Relaxed point defects in Zn2NiO4 (P4122)

Each is one defect in a periodic cell, named by the atoms that it adds and removes. Nearby atoms may have rearranged, and its site needn't be the most stable one. Unless it was free, the lattice is the bulk crystal's, which may come from another functional.

One interstitial Zn atom (Ni16O64Zn33, charge +2), relaxed in r2SCAN:
113
Lattice="5.8824 5.8824 -8.0957 5.8824 -5.8824 -8.0957 -5.8824 5.8824 -8.0957" pbc="T T T"
Zn 4.436 5.891 -22.243
O 4.332 3.064 -20.379
Zn 6.027 4.321 -20.345
Ni 2.96 4.352 -20.218
O 7.57 2.98 -20.103
O 4.336 5.673 -20.054
O 2.858 4.31 -18.324
O 6.238 4.28 -18.279
O 6.12 1.599 -18.248
Ni 1.523 2.938 -18.189
Ni 7.47 2.909 -18.229
Ni 1.511 8.818 -18.189
Zn 4.678 5.264 -18.098
O 2.825 7.454 -18.064
O 2.831 1.583 -18.021
O 8.739 1.55 -18.037
O 7.485 2.828 -16.356
O 1.641 2.911 -16.294
Zn 3.248 4.397 -16.288
O 4.305 6.062 -16.325
O 1.596 8.67 -16.314
O 4.282 0.205 -16.206
O 7.486 0.201 -16.15
O 10.158 0.195 -16.203
Zn -0.012 1.46 -16.151
Ni 2.946 1.497 -16.15
Zn 5.897 1.479 -16.202
Ni 8.825 1.507 -16.173
O 1.686 5.967 -16.154
Zn 0.007 7.321 -16.167
Ni 2.963 7.397 -16.201
O 1.587 0.221 -16.124
O 4.297 2.805 -15.996
Zn 7.3 4.406 -15.206
Zn 1.243 4.408 -14.936
O 3.057 1.551 -14.286
O 8.919 1.563 -14.297
O 3.096 7.414 -14.338
Zn 4.447 -0.024 -14.163
O 5.648 4.276 -14.174
O -0.194 10.171 -14.215
O -0.233 1.631 -14.097
O 5.682 1.599 -14.131
Ni 4.363 2.907 -14.13
O -0.367 4.319 -14.096
Zn 4.486 5.908 -14.054
O -0.198 7.476 -14.138
O 8.965 -1.561 -13.977
O 3.03 4.285 -14.047
Zn 1.496 7.315 -13.182
Zn 1.466 1.449 -13.139
Zn 7.343 1.479 -13.138
O 4.281 3.036 -12.274
O -1.643 3.114 -12.292
Ni 3.007 -1.561 -12.158
Zn 5.91 -1.49 -12.156
O 1.674 -0.237 -12.198
O 7.503 -0.216 -12.176
O 1.583 5.65 -12.186
O 4.325 -0.229 -12.117
Ni 2.921 4.345 -12.138
Zn 5.858 4.399 -12.099
Zn -0.063 4.475 -12.071
O -1.672 5.718 -12.075
O 4.261 5.662 -12.063
O 7.499 -2.846 -11.964
O 1.557 3.044 -11.993
O 7.439 3.046 -11.958
Zn 4.425 1.449 -11.137
Zn -1.472 1.659 -11.139
Zn -1.466 7.39 -11.08
O 2.928 -1.646 -10.293
O 2.816 4.281 -10.282
Zn 7.268 0.017 -10.165
O -3.065 4.293 -10.248
O 6.092 -4.258 -10.09
O 6.097 -1.613 -10.088
Zn 1.628 -0.02 -10.147
O 0.203 1.548 -10.15
O 6.074 1.606 -10.106
Ni 1.521 2.927 -10.123
O 0.196 4.257 -10.072
Zn -4.426 5.885 -10.084
Zn 1.464 5.87 -10.108
O 2.858 1.595 -9.964
O 6.09 4.273 -10.044
Zn 4.441 -1.482 -9.069
Zn -1.481 4.421 -9.094
Zn 4.397 4.408 -9.099
O 1.616 2.847 -8.253
O 1.624 0.203 -8.084
O 4.29 0.203 -8.102
Zn 0.068 1.494 -8.077
Ni 2.958 1.531 -8.094
O -1.572 2.811 -7.959
O 4.29 -3.055 -7.906
O 4.302 2.84 -7.93
Zn -4.382 4.403 -7.093
Zn 1.503 4.416 -7.07
O 3.037 1.622 -6.223
O -0.168 1.59 -6.064
Ni -1.492 2.916 -6.085
Ni 4.375 2.95 -6.066
O -0.183 4.253 -6.114
Ni 4.288 -2.934 -6.044
Zn 4.316 0.042 -6.024
O 2.961 -1.587 -5.897
O -2.801 4.258 -5.93
Zn 1.486 1.46 -5.034
O -1.529 3.012 -4.22
Ni 2.885 -1.497 -4.025
O 1.549 -0.198 -4.038
Zn -1.454 1.471 -3.003

One interstitial Zn atom (Ni16O64Zn33, charge +1, atomic moments summing to 1 μB), loosely relaxed in r2SCAN:
113
Lattice="5.8824 5.8824 -8.0957 5.8824 -5.8824 -8.0957 -5.8824 5.8824 -8.0957" pbc="T T T"
Zn 4.432 5.893 -22.221
O 4.328 3.083 -20.41
Zn 6.011 4.347 -20.348
Ni 2.965 4.365 -20.269
O 7.557 2.991 -20.106
O 4.42 5.741 -20.042
O 6.104 1.608 -18.259
O 2.853 4.298 -18.275
O 6.234 4.286 -18.272
Ni 1.507 2.921 -18.167
Ni 7.464 2.913 -18.233
Ni 1.52 8.811 -18.188
Zn 4.641 5.243 -18.113
O 2.841 7.454 -18.064
O 2.817 1.572 -17.999
O 8.733 1.551 -18.039
O 7.478 2.832 -16.358
Zn 3.221 4.389 -16.308
O 4.307 6.056 -16.314
O 1.599 8.663 -16.315
O 4.282 0.198 -16.199
O 7.477 0.213 -16.159
O 10.153 0.203 -16.194
Zn 5.888 1.484 -16.208
Ni 8.822 1.516 -16.171
O 1.631 2.887 -16.23
Zn 0.011 7.308 -16.175
Ni 2.963 7.391 -16.198
O 1.585 0.214 -16.107
Zn -0.016 1.463 -16.142
Ni 2.943 1.49 -16.129
O 1.681 5.969 -16.142
O 4.294 2.801 -15.984
Zn 7.299 4.409 -15.211
Zn 1.244 4.39 -14.927
O 3.065 1.54 -14.265
O 8.914 1.572 -14.294
O 3.094 7.411 -14.334
Zn 4.467 -0.032 -14.158
O 5.654 4.267 -14.17
O -0.187 10.168 -14.227
O -0.237 1.643 -14.095
O 5.686 1.6 -14.125
Ni 4.366 2.9 -14.125
O -0.373 4.332 -14.09
Zn 4.49 5.901 -14.066
O -0.194 7.47 -14.145
O 3.035 4.282 -14.041
Zn 1.486 7.324 -13.179
Zn 1.459 1.448 -13.135
Zn 7.344 1.476 -13.129
O 4.283 3.036 -12.268
O -1.641 3.129 -12.286
Ni 3.012 -1.565 -12.161
Zn 5.941 -1.52 -12.152
O 1.685 -0.237 -12.202
O 7.508 -0.213 -12.192
O 1.584 5.653 -12.189
O 4.344 -0.248 -12.117
Ni 2.923 4.348 -12.138
Zn 5.858 4.399 -12.094
Zn -0.069 4.49 -12.064
O -1.683 5.733 -12.068
O 4.262 5.662 -12.074
O 7.44 3.048 -11.955
O 1.557 3.051 -11.996
O 7.466 -2.88 -11.933
Zn -1.444 1.66 -11.152
Zn 4.439 1.434 -11.148
Zn -1.5 7.43 -11.089
O 2.922 -1.642 -10.295
O 2.821 4.293 -10.282
Zn 1.62 -0.011 -10.156
Zn 7.295 -0.005 -10.18
O -3.068 4.296 -10.242
O 6.061 -4.285 -10.068
O 6.093 -1.618 -10.071
O 0.225 1.572 -10.147
O 6.09 1.59 -10.114
Ni 1.529 2.932 -10.124
O 0.198 4.261 -10.069
Zn -4.441 5.885 -10.076
Zn 1.46 5.88 -10.114
O 2.867 1.596 -9.975
O 6.088 4.26 -10.037
Zn 4.438 -1.484 -9.073
Zn -1.483 4.421 -9.089
Zn 4.394 4.418 -9.085
O 1.622 2.845 -8.263
O 1.628 0.2 -8.091
O 4.286 0.2 -8.108
Zn 0.071 1.489 -8.084
Ni 2.96 1.528 -8.102
O -1.573 2.805 -7.963
O 4.314 2.825 -7.955
O 4.284 -3.045 -7.901
Zn -4.378 4.392 -7.094
Zn 1.508 4.417 -7.088
O 3.03 1.624 -6.232
O -0.17 1.582 -6.076
Ni -1.492 2.909 -6.089
Ni 4.375 2.95 -6.093
O -0.176 4.242 -6.124
Ni 4.282 -2.925 -6.039
Zn 4.313 0.054 -6.022
O 3.105 4.324 -5.98
O 2.956 -1.578 -5.893
O -2.795 4.255 -5.933
Zn 1.479 1.482 -5.016
O -1.53 3.004 -4.223
Ni 2.88 -1.489 -4.02
O 1.543 -0.198 -4.036
Zn -1.456 1.466 -3.005

One interstitial Ni atom (Ni17O64Zn32, charge +4), loosely relaxed in r2SCAN:
113
Lattice="5.8824 5.8824 -8.0957 5.8824 -5.8824 -8.0957 -5.8824 5.8824 -8.0957" pbc="T T T"
O 4.269 3.073 -20.413
Zn 5.852 4.453 -20.278
O 4.231 5.712 -20.249
O 7.437 3.071 -20.13
O 2.859 4.32 -18.351
O 6.063 1.603 -18.278
Ni 7.346 2.949 -18.259
O 6.048 4.288 -18.234
Zn 1.485 5.923 -18.168
Ni 1.562 8.856 -18.202
O 8.653 1.581 -18.095
Ni 1.631 2.962 -18.11
O 2.853 7.496 -18.052
O 2.89 1.599 -18.038
Zn 4.445 4.435 -17.167
O 7.418 2.846 -16.388
O 1.631 8.748 -16.339
O 9.951 0.074 -16.249
O 4.337 0.213 -16.195
O 7.429 0.213 -16.19
Zn 5.883 1.481 -16.193
Ni 8.734 1.509 -16.247
O 1.818 2.969 -16.241
O 4.28 6.098 -16.18
O 1.615 6.192 -16.17
Ni 2.974 7.445 -16.173
O 1.816 0.075 -16.138
Ni 3.032 1.512 -16.138
O 4.35 2.848 -15.997
Zn 7.322 4.434 -15.219
Zn 1.691 4.698 -15.052
Zn 1.525 10.171 -15.042
O -0.213 4.206 -14.694
O -0.158 1.741 -14.587
O 3.114 1.581 -14.289
O 8.876 1.599 -14.348
O 3.071 7.482 -14.304
O -0.261 10.253 -14.251
Zn 10.092 -0.018 -14.161
O 5.72 4.288 -14.151
O -0.218 7.531 -14.153
Zn 4.467 0.003 -14.113
O 5.705 1.603 -14.106
Ni 4.422 2.95 -14.126
Zn 4.488 5.92 -14.109
O 3.119 -1.579 -13.98
O 3.16 4.321 -13.972
Zn 1.47 1.48 -13.25
Zn 1.466 7.368 -13.166
Zn 7.33 1.471 -13.08
O -1.528 3.046 -12.416
O 4.331 3.072 -12.256
O 1.566 5.632 -12.282
O 4.323 -2.837 -12.232
Zn 5.893 -1.495 -12.159
O 1.587 -0.184 -12.245
Ni -2.906 4.361 -12.17
O -1.551 5.66 -12.218
Ni 2.936 -1.521 -12.145
Ni 8.791 -1.521 -12.119
O 7.436 -0.223 -12.072
O 1.564 3.044 -12.057
Zn -0.007 4.386 -12.133
Ni 2.95 4.361 -12.145
Zn 5.915 4.454 -12.107
O 4.321 -0.25 -12.007
O 7.498 3.073 -11.971
O 4.298 5.699 -12.045
O 7.412 -2.837 -11.872
Zn -1.445 7.353 -11.208
Zn -1.493 1.506 -11.149
Zn 4.419 1.487 -11.123
O 2.727 -1.561 -10.317
O -2.95 4.27 -10.302
O 2.767 4.304 -10.31
Zn 1.399 0.038 -10.181
O 0.17 1.617 -10.17
Ni 1.488 2.939 -10.158
Zn 1.417 5.886 -10.176
O 6.102 1.648 -10.136
O 0.187 4.278 -10.114
Zn -4.205 5.863 -10.128
O 2.815 1.6 -9.985
O 6.147 4.371 -10.037
O 6.042 -4.139 -9.703
O 6.101 -1.676 -9.587
Zn 4.197 -1.185 -9.238
Zn 4.36 4.288 -9.247
Zn -1.436 4.407 -9.058
O 1.552 2.846 -8.296
Zn 5.883 -5.454 -8.1
Ni 5.882 -2.926 -8.095
O 1.605 0.215 -8.109
O 4.27 0.31 -8.118
Zn 0.002 1.456 -8.097
Ni 2.911 1.563 -8.116
Zn 5.884 1.565 -8.096
O 4.065 -2.913 -8.047
O -1.55 2.846 -7.898
O 4.255 2.866 -7.949
Zn 1.44 4.407 -7.135
Ni 4.254 -2.921 -6.178
O 3.032 1.613 -6.237
Zn 4.4 0.041 -6.121
Ni 4.323 2.974 -6.086
O -0.184 4.278 -6.081
O -0.167 1.618 -6.023
Ni -1.486 2.939 -6.036
O 3.026 -1.563 -5.937
O 2.954 4.27 -5.891
Zn 1.495 1.506 -5.042
O 1.654 -0.172 -4.04
Zn -1.468 1.481 -2.943

One interstitial Ni atom (Ni17O64Zn32, charge +3, atomic moments summing to 1 μB), loosely relaxed in r2SCAN:
113
Lattice="5.8824 5.8824 -8.0957 5.8824 -5.8824 -8.0957 -5.8824 5.8824 -8.0957" pbc="T T T"
O 4.278 3.072 -20.412
Zn 5.858 4.448 -20.269
O 4.242 5.708 -20.232
O 7.442 3.069 -20.123
O 2.861 4.318 -18.363
O 6.071 1.603 -18.274
Ni 7.357 2.947 -18.253
O 6.055 4.285 -18.223
Zn 1.466 5.912 -18.178
Ni 1.554 8.856 -18.203
O 8.672 1.586 -18.092
Ni 1.621 2.958 -18.144
O 2.846 7.495 -18.052
O 2.897 1.602 -18.041
Zn 4.437 4.433 -17.172
O 7.423 2.845 -16.382
O 1.809 2.973 -16.272
O 1.622 8.743 -16.339
O 9.963 0.081 -16.244
O 4.335 0.212 -16.194
O 7.433 0.213 -16.19
Zn 5.884 1.479 -16.192
Ni 8.743 1.512 -16.238
Ni 0.003 2.951 -16.191
O 4.281 6.1 -16.19
O 1.615 6.177 -16.165
Ni 2.97 7.442 -16.176
O 1.803 0.082 -16.142
Ni 3.026 1.512 -16.147
O 4.346 2.845 -16.002
Zn 1.522 10.181 -15.057
Zn 1.647 4.674 -15.041
O -0.183 1.684 -14.483
O -0.219 4.236 -14.53
O 3.096 1.585 -14.294
O 8.871 1.602 -14.344
O 3.068 7.484 -14.308
O 5.713 4.285 -14.162
O -0.212 7.533 -14.151
O -0.251 10.242 -14.242
Zn 4.46 0.004 -14.116
Zn 10.135 0.009 -14.141
O 5.697 1.603 -14.11
Ni 4.411 2.947 -14.132
Zn 4.478 5.914 -14.121
O 3.111 -1.578 -13.982
O 3.146 4.318 -13.978
Zn 1.446 1.479 -13.241
Zn 1.469 7.369 -13.165
Zn 7.331 1.471 -13.09
O -1.548 3.046 -12.384
O 4.325 3.068 -12.262
O 1.576 5.643 -12.265
O 4.315 -2.837 -12.243
O 1.589 -0.187 -12.233
Ni -2.916 4.365 -12.16
Zn -0.005 4.393 -12.162
O -1.563 5.665 -12.191
Ni 2.935 -1.52 -12.144
Zn 5.89 -1.491 -12.13
Ni 8.801 -1.517 -12.128
O 7.446 -0.219 -12.096
Ni 2.95 4.362 -12.146
Zn 5.909 4.447 -12.116
O 4.295 5.695 -12.058
O 4.31 -0.239 -12.024
O 1.57 3.044 -12.047
O 7.49 3.07 -11.972
O 7.432 -2.837 -11.905
Zn -1.444 7.354 -11.199
Zn -1.49 1.503 -11.137
Zn 4.415 1.486 -11.124
O 2.74 -1.563 -10.312
O -2.974 4.283 -10.293
O 2.775 4.304 -10.307
Zn 1.408 0.033 -10.168
O 0.178 1.617 -10.166
Ni 1.492 2.943 -10.154
Zn -4.249 5.891 -10.15
Zn 1.426 5.887 -10.172
O 6.097 1.649 -10.138
O 0.188 4.281 -10.12
O 2.817 1.602 -9.981
O 6.136 4.358 -10.047
O 6.071 -4.203 -9.815
O 6.104 -1.651 -9.747
Zn 4.236 -1.208 -9.246
Zn 4.363 4.297 -9.233
Zn -1.441 4.415 -9.074
O 1.558 2.851 -8.287
Zn 5.883 -5.381 -8.102
O 1.603 0.218 -8.099
O 4.27 0.295 -8.123
Zn 0.001 1.464 -8.097
Zn 5.883 1.544 -8.096
Ni 2.915 1.56 -8.112
O 4.078 -2.908 -8.016
O -1.556 2.851 -7.906
O 4.263 2.861 -7.949
Zn 1.449 -1.45 -7.117
Zn 1.444 4.415 -7.12
O 3.038 1.614 -6.237
Ni 4.265 -2.923 -6.145
Zn 4.419 0.032 -6.109
Ni 4.331 2.975 -6.085
O -0.185 4.28 -6.074
O -0.175 1.617 -6.027
Ni -1.489 2.943 -6.04
O 3.024 -1.566 -5.924
O 2.976 4.284 -5.9
Zn 1.492 1.503 -5.055
O 1.642 -0.176 -4.059
Zn -1.443 1.478 -2.955

O in place of one Zn atom (Ni16O65Zn31, charge +2), loosely relaxed in r2SCAN:
112
Lattice="5.8824 5.8824 -8.0957 5.8824 -5.8824 -8.0957 -5.8824 5.8824 -8.0957" pbc="T T T"
Ni 2.949 4.353 -20.244
Zn 5.891 4.397 -20.238
O 4.301 5.679 -20.246
O 7.474 3.027 -20.062
O 2.846 4.301 -18.376
O 6.101 1.608 -18.209
Ni 1.538 2.947 -18.229
Ni 7.425 2.941 -18.193
O 6.107 4.271 -18.158
Ni 1.527 8.819 -18.218
O 2.844 1.588 -18.071
O 2.839 7.466 -18.063
O 8.737 1.584 -18.043
Zn 4.418 4.422 -17.196
O 1.571 2.832 -16.351
O 7.504 2.832 -16.323
O 1.586 8.723 -16.348
O 1.59 0.222 -16.195
O 4.27 0.212 -16.203
O 10.199 0.208 -16.197
Ni 2.937 1.533 -16.195
Zn 5.885 1.471 -16.168
Ni 8.854 1.524 -16.175
O 1.606 6.085 -16.171
O 4.285 6.099 -16.219
Ni 2.94 7.412 -16.193
O 7.509 0.221 -16.139
O 4.292 2.844 -16.036
Zn 1.475 4.406 -15.17
Zn 7.335 4.422 -15.185
O 3.072 1.575 -14.347
O 8.988 1.571 -14.302
O 3.052 7.466 -14.322
Zn 10.194 -0.103 -14.196
Ni 4.336 2.946 -14.164
O -0.195 4.274 -14.168
O 5.67 4.279 -14.196
Zn -1.456 5.88 -14.174
Zn 4.418 5.887 -14.169
O -0.217 10.157 -14.201
Zn 4.366 0.015 -14.149
O -0.103 1.527 -14.147
O 5.662 1.609 -14.135
O -0.2 7.483 -14.148
O 3.024 -1.59 -13.999
O 3.04 4.306 -14.004
O 1.015 1.51 -13.518
Zn 7.354 1.463 -13.168
Zn 1.472 7.36 -13.168
O -1.567 3.042 -12.295
O 4.291 3.06 -12.293
O -1.572 8.925 -12.293
O 7.492 -0.213 -12.175
O 1.617 5.701 -12.153
Ni 2.934 -1.538 -12.121
Zn 5.881 -1.466 -12.148
O 1.6 -0.276 -12.068
O 4.27 -0.217 -12.113
Ni -2.931 4.341 -12.144
Zn 0.015 4.426 -12.116
Ni 2.941 4.375 -12.132
Zn 5.882 4.405 -12.146
O -1.581 5.656 -12.111
O 4.297 5.68 -12.127
O 7.486 -2.829 -11.996
O 7.478 3.041 -11.997
O 1.568 3.152 -11.936
Zn 4.389 1.468 -11.154
Zn 4.398 7.354 -11.164
Zn -1.448 1.459 -11.121
Zn -1.447 7.348 -11.116
O -3.036 4.287 -10.285
O 2.847 4.318 -10.255
O 6.107 -4.281 -10.221
O 2.85 -1.594 -10.25
O 6.085 1.607 -10.156
Zn -4.381 5.873 -10.152
O 6.101 -1.607 -10.107
Zn 1.47 0.013 -10.117
Zn 7.352 0.007 -10.124
O 0.216 1.616 -10.13
Ni 1.533 2.958 -10.106
O 0.211 4.297 -10.06
O 6.101 4.28 -10.102
Zn 1.475 5.891 -10.098
O 2.839 1.601 -9.96
Zn 4.438 -1.473 -9.103
Zn -1.478 4.422 -9.095
Zn 4.439 4.394 -9.106
Zn 5.881 -4.426 -8.258
O 1.591 2.826 -8.229
O 1.605 0.204 -8.095
O 4.284 0.201 -8.125
Zn -0.003 1.489 -8.092
Ni 2.946 1.521 -8.096
Zn 5.887 1.464 -8.104
O 4.357 -3.065 -7.93
O -1.596 2.843 -7.938
O 4.299 2.822 -7.937
Zn -4.42 4.443 -7.086
Zn 1.434 4.41 -7.095
O 3.059 1.557 -6.222
Ni 4.366 -2.917 -6.063
Ni -1.536 2.949 -6.07
Ni 4.359 2.923 -6.07
O -0.238 4.311 -6.099
O -0.204 1.62 -6.049
O 3.047 -1.605 -5.92
O 3.013 4.249 -5.92
Zn 1.47 1.474 -5.071
O -1.573 3.054 -4.204
O 1.617 -0.227 -4.102

O in place of one Zn atom (Ni16O65Zn31, charge -2), loosely relaxed in r2SCAN:
112
Lattice="5.8824 5.8824 -8.0957 5.8824 -5.8824 -8.0957 -5.8824 5.8824 -8.0957" pbc="T T T"
Zn 5.933 4.476 -20.267
Ni 2.951 4.34 -20.246
O 4.268 5.649 -20.233
O 7.495 2.998 -20.066
O 2.855 4.29 -18.379
O 6.089 1.602 -18.223
Ni 1.541 2.938 -18.22
Ni 7.414 2.929 -18.203
O 6.113 4.28 -18.182
Zn 1.498 5.892 -18.236
Ni 1.545 8.825 -18.225
O 2.847 1.586 -18.072
O 8.731 1.571 -18.059
O 2.886 7.478 -18.097
Zn 4.434 4.41 -17.217
O 1.609 8.722 -16.352
O 1.596 2.833 -16.345
O 7.48 2.829 -16.334
O 1.608 0.211 -16.155
O 4.28 0.199 -16.21
O 7.498 0.197 -16.163
O 10.19 0.212 -16.21
Zn 5.885 1.438 -16.169
Ni 2.96 1.529 -16.177
Ni 8.83 1.518 -16.195
O 1.624 6.08 -16.177
O 4.294 6.084 -16.234
Zn 0.021 7.337 -16.214
Ni 2.963 7.405 -16.214
O 4.31 2.836 -16.045
Zn 1.481 4.39 -15.16
O 3.051 1.626 -14.344
O 8.903 1.591 -14.324
O 3.064 7.459 -14.341
Zn 10.198 -0.061 -14.194
Ni 4.353 2.938 -14.177
O -0.222 4.279 -14.22
O 5.689 4.291 -14.208
Zn -1.449 5.883 -14.159
Zn 4.434 5.882 -14.17
O -0.183 7.49 -14.154
O -0.214 10.17 -14.211
Zn 4.308 0.03 -14.11
O -0.289 1.623 -14.13
O 5.666 1.592 -14.13
O 3.058 4.305 -14.017
Zn 1.492 7.342 -13.17
Zn 7.331 1.483 -13.14
O 0.244 1.491 -12.865
O -1.645 3.093 -12.322
O 4.317 3.06 -12.303
O -1.553 8.931 -12.3
Zn 5.895 -1.479 -12.153
O 1.696 -0.32 -12.15
O 7.496 -0.217 -12.193
Zn 0.04 4.335 -12.171
Zn 5.884 4.438 -12.151
O 1.606 5.675 -12.187
Ni 2.97 -1.584 -12.105
O 4.304 -0.247 -12.069
Ni 2.957 4.366 -12.138
O -1.574 5.672 -12.106
O 4.325 5.708 -12.128
O 7.472 -2.852 -11.993
O 7.462 3.071 -11.996
O 1.658 3.076 -11.944
Zn -1.352 1.481 -11.226
Zn 4.391 1.471 -11.174
Zn -1.458 7.352 -11.132
O -3.034 4.303 -10.276
O 2.861 4.328 -10.268
O 6.106 -4.275 -10.158
O 2.868 -1.634 -10.248
Zn 1.504 0.042 -10.206
O 6.103 1.605 -10.175
O 6.116 -1.6 -10.089
O 0.234 1.632 -10.112
Ni 1.554 2.97 -10.108
O 0.221 4.289 -10.085
O 6.107 4.281 -10.084
Zn -4.393 5.886 -10.115
Zn 1.463 5.886 -10.141
O 2.868 1.617 -9.956
Zn 4.446 -1.475 -9.104
Zn -1.459 4.416 -9.115
Zn 4.432 4.406 -9.112
Zn 5.912 -4.428 -8.156
O 1.619 2.836 -8.216
O 1.634 0.204 -8.12
O 4.306 0.203 -8.133
Zn 0.023 1.457 -8.118
Ni 2.963 1.524 -8.098
O -1.579 2.84 -7.957
O 4.326 -3.074 -7.948
O 4.318 2.833 -7.942
Zn 1.453 -1.443 -7.109
Zn -4.397 4.431 -7.055
Zn 1.437 4.405 -7.083
O 3.066 1.569 -6.222
Ni 4.302 -2.906 -6.088
O -0.175 1.605 -6.093
Ni -1.504 2.932 -6.082
Ni 4.374 2.93 -6.074
O -0.23 4.306 -6.111
O 2.996 -1.515 -5.916
O 3.023 4.249 -5.922
O -2.831 4.254 -5.894
Zn 1.471 1.472 -5.074
O -1.519 2.999 -4.218
Ni 2.927 -1.485 -4.054
O 1.595 -0.173 -4.06
Zn -1.452 1.462 -3.042

O in place of one Zn atom (Ni16O65Zn31, charge +1, atomic moments summing to 2.7 μB), loosely relaxed in r2SCAN:
112
Lattice="5.8824 5.8824 -8.0957 5.8824 -5.8824 -8.0957 -5.8824 5.8824 -8.0957" pbc="T T T"
Ni 2.952 4.355 -20.244
Zn 5.88 4.376 -20.235
O 4.303 5.681 -20.241
O 7.482 3.001 -20.065
O 2.849 4.303 -18.379
O 6.098 1.604 -18.214
Ni 1.541 2.947 -18.232
Ni 7.423 2.93 -18.198
O 6.109 4.272 -18.19
Ni 1.533 8.823 -18.217
O 2.842 1.594 -18.078
O 2.84 7.465 -18.064
O 8.733 1.579 -18.042
Zn 4.413 4.415 -17.201
O 1.577 2.835 -16.354
O 7.492 2.834 -16.328
O 1.592 8.724 -16.346
O 1.595 0.224 -16.178
O 4.276 0.216 -16.217
O 10.19 0.212 -16.203
Ni 2.948 1.535 -16.191
Zn 5.884 1.459 -16.166
Ni 8.845 1.528 -16.177
O 1.611 6.084 -16.161
O 4.286 6.093 -16.23
Zn 0.01 7.342 -16.203
Ni 2.944 7.408 -16.195
O 7.509 0.215 -16.135
O 4.302 2.843 -16.037
Zn 1.481 4.401 -15.171
O 3.069 1.612 -14.35
O 8.968 1.577 -14.305
O 3.058 7.459 -14.326
Zn 10.185 -0.106 -14.204
O -0.185 1.564 -14.171
Ni 4.354 2.941 -14.167
O -0.204 4.278 -14.182
O 5.689 4.29 -14.192
Zn -1.453 5.887 -14.177
Zn 4.427 5.876 -14.178
O -0.21 10.16 -14.191
Zn 4.35 0.019 -14.147
O 5.669 1.6 -14.127
O -0.199 7.489 -14.146
O 3.052 4.306 -14.005
O 0.85 1.551 -13.415
Zn 7.349 1.471 -13.165
Zn 1.475 7.347 -13.18
O -1.574 3.05 -12.297
O 4.289 3.055 -12.295
O -1.566 8.926 -12.293
Zn 5.887 -1.453 -12.151
O 7.5 -0.211 -12.182
O 1.617 5.703 -12.153
Ni 2.95 -1.576 -12.114
O 1.625 -0.337 -12.085
O 4.264 -0.233 -12.093
Ni -2.932 4.355 -12.139
Zn 0.005 4.439 -12.126
Ni 2.947 4.376 -12.133
Zn 5.89 4.407 -12.149
O -1.58 5.669 -12.112
O 4.299 5.673 -12.122
O 7.488 -2.824 -12.001
O 7.482 3.048 -11.994
O 1.563 3.177 -11.942
Zn 4.396 1.47 -11.154
Zn 4.407 7.34 -11.154
Zn -1.452 1.465 -11.117
Zn -1.455 7.349 -11.113
O -3.028 4.289 -10.279
O 2.856 4.315 -10.254
O 6.114 -4.28 -10.229
O 2.856 -1.616 -10.245
O 6.089 1.611 -10.161
O 6.102 -1.604 -10.106
Zn 1.479 0.009 -10.111
Zn 7.349 0.004 -10.12
O 0.221 1.61 -10.141
Ni 1.534 2.96 -10.112
O 0.209 4.293 -10.062
O 6.108 4.285 -10.096
Zn -4.372 5.878 -10.137
Zn 1.468 5.885 -10.094
O 2.841 1.6 -9.963
Zn 4.445 -1.467 -9.103
Zn -1.473 4.423 -9.085
Zn 4.443 4.399 -9.104
Zn 5.883 -4.425 -8.261
O 1.596 2.829 -8.24
O 1.616 0.209 -8.087
O 4.287 0.206 -8.13
Zn 0.002 1.472 -8.097
Ni 2.951 1.526 -8.096
O 4.339 -3.056 -7.935
O -1.586 2.837 -7.939
O 4.304 2.83 -7.935
Zn 1.454 -1.454 -7.091
Zn -4.409 4.442 -7.083
Zn 1.432 4.404 -7.093
O 3.059 1.568 -6.226
Ni 4.339 -2.905 -6.07
O -0.196 1.61 -6.052
Ni -1.522 2.937 -6.073
Ni 4.361 2.926 -6.072
O -0.233 4.298 -6.102
O 3.039 -1.585 -5.916
O 3.013 4.247 -5.92
O -2.848 4.272 -5.895
Zn 1.472 1.474 -5.069
O -1.561 3.038 -4.204
O 1.624 -0.212 -4.09
